Relaxed structures: WSe2 on MoTeS

In the stack, the two sheets are strained by up to about 3% to share a cell.

The stack (Mo7S7Se14Te7W7), relaxed in r2SCAN+rVV10:
42
Lattice="8.8081 0 0 -4.404 7.628 0 0 0 24.1205" pbc="T T F"
Te 3.775 0.726 6.991
Te 0.629 1.816 6.991
Te 6.291 2.906 6.991
Te 3.146 3.996 6.991
Te 0 5.085 6.991
Te -3.146 6.175 6.99
Te 2.517 7.265 6.991
Mo -0.001 0 8.891
Mo 5.662 1.09 8.892
Mo 2.516 2.179 8.891
Mo -0.63 3.27 8.89
Mo 5.034 4.358 8.891
Mo 1.888 5.447 8.89
Mo -1.257 6.539 8.891
S 3.774 0.73 10.37
S 0.625 1.818 10.365
S 6.293 2.905 10.371
S 3.148 3.994 10.369
S 0.001 5.086 10.371
S -3.143 6.176 10.359
S 2.515 7.26 10.366
Se 7.231 0.538 13.796
Se 1.573 1.622 13.796
Se 4.713 2.712 13.791
Se -0.949 3.801 13.792
Se 2.196 4.894 13.793
Se 5.341 5.98 13.802
Se -0.318 7.07 13.793
W 0.31 0.171 15.454
W 3.457 1.259 15.454
W 6.601 2.35 15.453
W 0.939 3.44 15.453
W 4.084 4.528 15.454
W -1.577 5.617 15.454
W 1.568 6.709 15.453
Se 7.231 0.533 17.112
Se 1.568 1.623 17.112
Se 4.714 2.713 17.112
Se -0.948 3.802 17.112
Se 2.197 4.892 17.111
Se 5.343 5.982 17.113
Se -0.319 7.071 17.112
